Relaxed structures: Pm-3m LaAlO3(110) on F-43m GaP(110)

1 cell of LaAlO3(110) on 1 of GaP(110), with [001] along [1-10]; the film is strained by +1.8% and +1.8% in the plane and −0.7% along its normal. The learned potential PET-MAD placed the film on the substrate, for up to three pairs of terminations. DFT then relaxed up to 6 Å on each side of the interface, with the rest of the substrate held and the rest of the film rigid, and the same atoms of each slab alone.

The strained slab of Pm-3m LaAlO3(110) alone (7 Al, 7 La and 21 O atoms), relaxed in r2SCAN+rVV10:
35
Lattice="3.8427 0 0 0 5.4344 0 0 0 32" pbc="T T F"
O 0.006 1.343 7.058
La 1.928 2.328 7.975
O 1.927 5.03 8.011
Al 0.006 5.29 8.127
O 0.006 3.674 9.163
O 0.006 0.912 9.583
Al 0.006 2.41 10.688
O 1.927 2.445 10.674
La 1.928 5.093 10.707
O 0.006 3.85 11.937
O 0.006 1.152 12.113
La 1.928 2.413 13.35
Al 0.006 5.131 13.35
O 1.928 5.131 13.35
O 0.006 1.055 14.675
O 0.006 3.772 14.675
Al 0.006 2.413 16.001
O 1.928 2.413 16.001
La 1.928 5.131 16.001
O 0.006 1.055 17.326
O 0.006 3.772 17.326
La 1.928 2.413 18.651
Al 0.006 5.131 18.651
O 1.928 5.131 18.651
O 0.007 1.147 19.883
O 0.008 3.843 20.049
Al 0.007 2.411 21.305
O 1.928 2.443 21.31
La 1.925 5.089 21.287
O 0.008 0.921 22.416
O 0.007 3.682 22.815
Al 0.007 5.287 23.869
La 1.928 2.31 24.006
O 1.927 5.035 23.991
O 0.006 1.353 24.943
